Relaxed structures: P42/m La2Pd2O5(110) on P63/mmc MoS2(0001)

1 cell of La2Pd2O5(110) on 6 of MoS2(0001), with [001] along [1-100]; the film is strained by +0.9% and −2.0% in the plane and +0.9% along its normal. The learned potential PET-MAD placed the film on the substrate, for up to three pairs of terminations. DFT then relaxed up to 6 Å on each side of the interface, with the rest of the substrate held and the rest of the film rigid, and the same atoms of each slab alone.

The interface (20 La, 24 Mo, 50 O, 20 Pd and 48 S atoms), relaxed in r2SCAN+rVV10:
162
Lattice="0 5.4989 0 -9.5243 0 0 0 0 60.48" pbc="T T F"
S -7.938 0.918 6.942
S -4.763 0.918 6.942
S -1.589 0.918 6.942
S -6.351 3.667 6.942
S -3.176 3.667 6.942
S -0.001 3.667 6.942
Mo -6.352 1.833 8.498
Mo -3.177 1.833 8.498
Mo -0.002 1.833 8.498
Mo -7.939 4.583 8.498
Mo -4.764 4.583 8.498
Mo -1.59 4.583 8.498
S -7.939 0.918 10.054
S -4.764 0.918 10.054
S -1.589 0.918 10.054
S -6.352 3.668 10.054
S -3.177 3.668 10.054
S -0.002 3.668 10.054
S -6.349 1.833 13.103
S -3.175 1.833 13.103
S 0 1.833 13.103
S -7.937 4.582 13.103
S -4.762 4.582 13.103
S -1.587 4.582 13.103
Mo -7.937 0.916 14.659
Mo -4.762 0.916 14.659
Mo -1.587 0.916 14.659
Mo -6.349 3.666 14.659
Mo -3.175 3.666 14.659
Mo 0 3.666 14.659
S -6.349 1.833 16.215
S -3.175 1.833 16.215
S 0 1.833 16.215
S -7.937 4.582 16.215
S -4.762 4.582 16.215
S -1.587 4.582 16.215
S -7.937 0.916 19.305
S -4.762 0.916 19.305
S -1.587 0.916 19.305
S -6.349 3.666 19.305
S -3.175 3.666 19.305
S 0 3.666 19.305
Mo -6.349 1.833 20.86
Mo -3.175 1.833 20.86
Mo 0 1.833 20.86
Mo -7.937 4.582 20.86
Mo -4.762 4.582 20.86
Mo -1.587 4.582 20.86
S -7.937 0.916 22.416
S -4.762 0.916 22.416
S -1.587 0.916 22.416
S -6.349 3.666 22.416
S -3.175 3.666 22.416
S 0 3.666 22.416
S -9.515 1.81 25.488
S -6.335 1.814 25.486
S -3.165 1.804 25.458
S -4.746 4.549 25.465
S -7.921 4.568 25.486
S -1.58 4.551 25.481
Mo -7.924 0.894 27.041
Mo -4.727 0.876 27.021
Mo -1.602 0.889 27.028
Mo -3.172 3.624 27.035
Mo -9.511 3.651 27.034
Mo -6.323 3.661 27.037
S -6.298 1.817 28.569
S -3.172 1.792 28.597
S -0.024 1.818 28.575
S -7.923 4.56 28.615
S -4.739 4.553 28.597
S -1.584 4.554 28.595
O -3.263 0.12 31.042
O -3.263 2.981 31.062
La -7.917 1.528 31.207
Pd -4.717 4.293 31.456
O -6.19 0.154 31.906
O -6.191 2.924 31.907
La -1.505 4.291 32.026
Pd -2.977 1.542 32.39
O -9.06 0.167 32.64
O -9.061 2.899 32.631
Pd -5.659 1.539 33.285
La -7.325 4.282 33.586
O -2.415 0.178 33.814
O -2.414 2.898 33.819
Pd -3.861 4.287 34.2
La -0.329 1.536 34.475
O -5.299 0.123 34.701
O -5.297 2.952 34.704
O -8.125 0.137 35.647
O -8.123 2.935 35.641
La -3.55 1.538 35.798
Pd -0.007 4.283 36.181
O -1.434 0.186 36.571
O -1.43 2.863 36.564
La -6.088 4.295 36.788
Pd -7.715 1.539 37.081
O -4.32 0.165 37.542
O -4.322 2.916 37.54
Pd -0.921 1.535 37.998
La -2.557 4.281 38.294
O -7.208 0.211 38.518
O -7.211 2.889 38.51
Pd -8.635 4.292 38.902
La -5.073 1.538 39.303
O -0.539 0.128 39.431
O -0.529 2.946 39.428
O -3.349 0.128 40.419
O -3.339 2.949 40.414
La -8.33 1.54 40.542
Pd -4.77 4.283 40.944
O -6.196 0.186 41.334
O -6.192 2.863 41.327
La -1.326 4.295 41.55
Pd -2.953 1.539 41.844
O -9.082 0.165 42.305
O -9.085 2.916 42.303
Pd -5.683 1.535 42.761
La -7.319 4.281 43.057
O -2.446 0.211 43.281
O -2.449 2.889 43.273
Pd -3.872 4.292 43.664
La -0.311 1.538 44.066
O -5.301 0.128 44.194
O -5.291 2.946 44.19
O -8.111 0.128 45.182
O -8.101 2.949 45.177
La -3.568 1.54 45.304
Pd -0.007 4.283 45.706
O -1.434 0.186 46.097
O -1.43 2.863 46.09
La -6.088 4.295 46.313
Pd -7.715 1.539 46.607
O -4.32 0.165 47.068
O -4.322 2.916 47.066
Pd -0.921 1.535 47.524
La -2.557 4.281 47.82
O -7.208 0.211 48.044
O -7.211 2.889 48.036
Pd -8.635 4.292 48.427
La -5.093 1.543 48.794
O -0.51 0.146 48.972
O -0.511 2.934 48.968
O -3.33 0.134 49.901
O -3.333 2.954 49.9
La -8.314 1.537 50.124
Pd -4.779 4.295 50.37
O -6.225 0.183 50.774
O -6.218 2.902 50.774
La -1.316 4.291 51.013
Pd -2.958 1.544 51.308
O -9.134 0.186 52.035
O -9.133 2.896 52.043
Pd -5.643 1.541 52.213
La -7.084 4.288 52.569
O -2.463 0.152 52.714
O -2.463 2.933 52.717
Pd -3.965 4.291 53.14
La -0.798 1.541 53.402
O -5.375 0.12 53.564
O -5.374 2.961 53.567

The strained slab of P42/m La2Pd2O5(110) alone (20 La, 50 O and 20 Pd atoms), relaxed in r2SCAN+rVV10:
90
Lattice="0 5.4989 0 -9.5243 0 0 0 0 35.84" pbc="T T F"
O -3.218 0.088 6.665
O -3.219 2.955 6.665
La -7.865 1.521 6.823
Pd -4.667 4.271 7.068
O -6.168 0.14 7.493
O -6.169 2.903 7.492
La -1.538 4.27 7.68
Pd -2.954 1.522 8.018
O -9.01 0.163 8.203
O -9.011 2.877 8.204
Pd -5.645 1.522 8.89
La -7.279 4.27 9.191
O -2.396 0.164 9.463
O -2.396 2.88 9.463
Pd -3.845 4.272 9.841
La -0.305 1.52 10.086
O -5.291 0.111 10.316
O -5.291 2.934 10.316
O -8.106 2.919 11.249
O -8.107 0.122 11.254
La -3.532 1.523 11.412
Pd -9.511 4.268 11.794
O -1.413 0.171 12.185
O -1.409 2.848 12.178
La -6.067 4.28 12.401
Pd -7.694 1.524 12.695
O -4.299 0.15 13.155
O -4.301 2.901 13.154
Pd -0.9 1.519 13.612
La -2.536 4.266 13.908
O -7.187 0.196 14.132
O -7.19 2.874 14.124
Pd -8.614 4.277 14.515
La -5.052 1.523 14.916
O -0.518 0.113 15.045
O -0.508 2.931 15.041
O -3.328 0.113 16.032
O -3.318 2.933 16.028
La -8.309 1.525 16.155
Pd -4.749 4.268 16.557
O -6.175 0.171 16.948
O -6.171 2.848 16.94
La -1.305 4.28 17.164
Pd -2.932 1.524 17.457
O -9.061 0.15 17.918
O -9.064 2.901 17.917
Pd -5.662 1.519 18.375
La -7.298 4.266 18.671
O -2.425 0.196 18.895
O -2.428 2.874 18.887
Pd -3.851 4.277 19.278
La -0.29 1.523 19.679
O -5.28 0.113 19.808
O -5.27 2.931 19.804
O -8.091 0.113 20.795
O -8.08 2.933 20.791
La -3.547 1.525 20.918
Pd -9.511 4.268 21.32
O -1.413 0.171 21.711
O -1.409 2.848 21.703
La -6.067 4.28 21.927
Pd -7.694 1.524 22.22
O -4.299 0.15 22.681
O -4.301 2.901 22.68
Pd -0.9 1.519 23.137
La -2.536 4.266 23.433
O -7.19 2.874 23.65
O -7.187 0.196 23.657
Pd -8.614 4.277 24.041
La -5.072 1.528 24.408
O -0.489 0.131 24.585
O -0.49 2.918 24.582
O -3.309 0.119 25.514
O -3.312 2.939 25.514
La -8.293 1.522 25.738
Pd -4.758 4.28 25.983
O -6.204 0.168 26.388
O -6.197 2.887 26.387
La -1.295 4.276 26.626
Pd -2.937 1.529 26.921
O -9.114 0.171 27.649
O -9.112 2.881 27.656
Pd -5.622 1.526 27.827
La -7.063 4.272 28.183
O -2.442 0.137 28.328
O -2.442 2.918 28.331
Pd -3.944 4.276 28.754
La -0.777 1.526 29.015
O -5.354 0.105 29.178
O -5.353 2.946 29.181

The interface (20 La, 24 Mo, 50 O, 20 Pd and 48 S atoms), relaxed in r2SCAN+rVV10:
162
Lattice="0 5.4989 0 -9.5243 0 0 0 0 61.44" pbc="T T F"
S -7.938 0.918 6.62
S -4.763 0.918 6.62
S -1.589 0.918 6.62
S -6.351 3.667 6.62
S -3.176 3.667 6.62
S -0.001 3.667 6.62
Mo -6.352 1.833 8.175
Mo -3.177 1.833 8.175
Mo -0.002 1.833 8.175
Mo -7.939 4.583 8.175
Mo -4.764 4.583 8.175
Mo -1.59 4.583 8.175
S -7.939 0.918 9.731
S -4.764 0.918 9.731
S -1.589 0.918 9.731
S -6.352 3.668 9.731
S -3.177 3.668 9.731
S -0.002 3.668 9.731
S -6.349 1.833 12.781
S -3.175 1.833 12.781
S 0 1.833 12.781
S -7.937 4.582 12.781
S -4.762 4.582 12.781
S -1.587 4.582 12.781
Mo -7.937 0.916 14.337
Mo -4.762 0.916 14.337
Mo -1.587 0.916 14.337
Mo -6.349 3.666 14.337
Mo -3.175 3.666 14.337
Mo 0 3.666 14.337
S -6.349 1.833 15.892
S -3.175 1.833 15.892
S 0 1.833 15.892
S -7.937 4.582 15.892
S -4.762 4.582 15.892
S -1.587 4.582 15.892
S -7.937 0.916 18.982
S -4.762 0.916 18.982
S -1.587 0.916 18.982
S -6.349 3.666 18.982
S -3.175 3.666 18.982
S 0 3.666 18.982
Mo -6.349 1.833 20.538
Mo -3.175 1.833 20.538
Mo 0 1.833 20.538
Mo -7.937 4.582 20.538
Mo -4.762 4.582 20.538
Mo -1.587 4.582 20.538
S -7.937 0.916 22.093
S -4.762 0.916 22.093
S -1.587 0.916 22.093
S -6.349 3.666 22.093
S -3.175 3.666 22.093
S 0 3.666 22.093
S -6.372 1.85 25.125
S -3.184 1.848 25.125
S -0.02 1.846 25.127
S -7.962 4.597 25.122
S -4.775 4.6 25.119
S -1.595 4.594 25.125
Mo -7.965 0.924 26.68
Mo -4.777 0.932 26.672
Mo -1.598 0.92 26.684
Mo -6.371 3.695 26.673
Mo -3.182 3.689 26.678
Mo -0.017 3.678 26.689
S -0.02 1.842 28.246
S -6.384 1.861 28.215
S -3.178 1.855 28.22
S -7.955 4.598 28.243
S -4.777 4.585 28.226
S -1.6 4.593 28.248
La -4.822 0.975 30.816
O -3.02 2.33 31.485
O -3.019 5.118 31.472
Pd -4.368 3.724 32.021
O -5.793 2.342 32.404
O -5.794 5.109 32.4
La -1.052 3.723 32.617
Pd -2.664 0.972 32.945
O -8.919 2.393 33.334
O -8.918 5.052 33.333
Pd -5.386 0.975 33.858
La -7.189 3.722 33.979
O -2.188 2.334 34.348
O -2.186 5.109 34.347
Pd -3.628 3.723 34.726
La -0.025 0.972 35.005
O -5.044 2.387 35.252
O -5.044 5.061 35.251
O -7.855 2.39 36.205
O -7.857 5.056 36.211
La -3.279 0.975 36.349
Pd -9.287 3.72 36.724
O -1.185 2.301 37.108
O -1.189 5.123 37.115
La -5.843 3.733 37.331
Pd -7.471 0.977 37.625
O -4.078 2.353 38.084
O -4.075 5.102 38.086
Pd -0.676 0.972 38.542
La -2.312 3.719 38.838
O -6.966 2.326 39.054
O -6.963 5.148 39.062
Pd -8.39 3.73 39.445
La -4.828 0.975 39.847
O -0.284 2.383 39.971
O -0.294 5.064 39.975
O -3.094 2.386 40.958
O -3.104 5.064 40.963
La -8.085 0.978 41.086
Pd -4.525 3.72 41.487
O -5.947 2.301 41.87
O -5.951 5.123 41.878
La -1.081 3.733 42.094
Pd -2.709 0.977 42.388
O -8.84 2.353 42.847
O -8.837 5.102 42.849
Pd -5.439 0.972 43.305
La -7.074 3.719 43.601
O -2.204 2.326 43.817
O -2.201 5.148 43.825
Pd -3.628 3.73 44.208
La -0.066 0.975 44.609
O -5.046 2.383 44.734
O -5.056 5.064 44.738
O -7.856 2.386 45.721
O -7.867 5.064 45.725
La -3.323 0.978 45.848
Pd -9.287 3.72 46.25
O -1.185 2.301 46.633
O -1.189 5.123 46.641
La -5.843 3.733 46.857
Pd -7.471 0.977 47.151
O -4.078 2.353 47.61
O -4.075 5.102 47.611
Pd -0.676 0.972 48.068
La -2.312 3.719 48.364
O -6.966 2.326 48.58
O -6.963 5.148 48.588
Pd -8.39 3.73 48.971
La -4.87 0.98 49.345
O -0.299 2.394 49.483
O -0.298 5.06 49.488
O -3.092 2.388 50.467
O -3.088 5.078 50.467
La -8.141 0.979 50.667
Pd -4.506 3.734 50.98
O -5.94 2.333 51.351
O -5.944 5.132 51.352
La -0.97 3.733 51.699
Pd -2.75 0.984 51.863
O -8.771 2.401 52.337
O -8.774 5.066 52.34
Pd -5.488 0.983 52.766
La -7.128 3.731 53.031
O -2.37 2.344 53.354
O -2.367 5.123 53.351
Pd -3.785 3.734 53.762
O -5.15 2.332 54.269
O -5.152 5.134 54.267
La -3.39 0.981 54.876

The strained slab of P42/m La2Pd2O5(110) alone (20 La, 50 O and 20 Pd atoms), relaxed in r2SCAN+rVV10:
90
Lattice="0 5.4989 0 -9.5243 0 0 0 0 38.4" pbc="T T F"
La -4.793 0.978 7.175
O -3.02 2.328 7.789
O -3.019 5.128 7.79
Pd -4.371 3.728 8.326
O -5.791 2.338 8.706
O -5.791 5.117 8.707
La -1.053 3.727 9.021
Pd -2.662 0.978 9.282
O -8.917 2.395 9.694
O -8.916 5.057 9.695
Pd -5.391 0.979 10.187
La -7.192 3.725 10.35
O -2.203 2.332 10.695
O -2.202 5.125 10.695
Pd -3.644 3.728 11.063
La -0.022 0.976 11.391
O -5.054 2.388 11.582
O -5.055 5.069 11.582
O -7.855 2.397 12.548
O -7.856 5.057 12.554
La -3.286 0.979 12.712
Pd -9.294 3.724 13.076
O -1.192 2.305 13.459
O -1.196 5.127 13.466
La -5.85 3.737 13.682
Pd -7.478 0.981 13.976
O -4.084 2.357 14.435
O -4.082 5.106 14.437
Pd -0.683 0.976 14.893
La -2.319 3.723 15.189
O -6.973 2.331 15.405
O -6.97 5.152 15.413
Pd -8.397 3.734 15.796
La -4.835 0.979 16.198
O -0.291 2.388 16.323
O -0.301 5.069 16.326
O -3.101 2.39 17.309
O -3.111 5.068 17.314
La -8.092 0.982 17.437
Pd -4.532 3.724 17.838
O -5.954 2.305 18.222
O -5.958 5.127 18.229
La -1.088 3.737 18.445
Pd -2.715 0.981 18.739
O -8.847 2.357 19.198
O -8.844 5.106 19.2
Pd -5.445 0.976 19.656
La -7.081 3.723 19.952
O -2.211 2.331 20.168
O -2.208 5.152 20.176
Pd -3.634 3.734 20.559
La -0.073 0.979 20.961
O -5.053 2.388 21.085
O -5.063 5.069 21.089
O -7.863 2.39 22.072
O -7.873 5.068 22.077
La -3.33 0.982 22.2
Pd -9.294 3.724 22.601
O -1.192 2.305 22.985
O -1.196 5.127 22.992
La -5.85 3.737 23.208
Pd -7.478 0.981 23.502
O -4.084 2.357 23.961
O -4.082 5.106 23.962
Pd -0.683 0.976 24.419
La -2.319 3.723 24.715
O -6.973 2.331 24.931
O -6.97 5.152 24.939
Pd -8.397 3.734 25.322
La -4.876 0.984 25.696
O -0.306 2.398 25.834
O -0.305 5.064 25.84
O -3.099 2.392 26.818
O -3.095 5.082 26.818
La -8.148 0.983 27.018
Pd -4.513 3.738 27.332
O -5.946 2.337 27.702
O -5.951 5.136 27.703
La -0.977 3.737 28.05
Pd -2.756 0.988 28.214
O -8.778 2.405 28.688
O -8.781 5.07 28.691
Pd -5.494 0.987 29.117
La -7.135 3.736 29.382
O -2.377 2.348 29.705
O -2.374 5.127 29.702
Pd -3.792 3.738 30.113
O -5.157 2.336 30.62
O -5.158 5.138 30.618
La -3.397 0.985 31.227
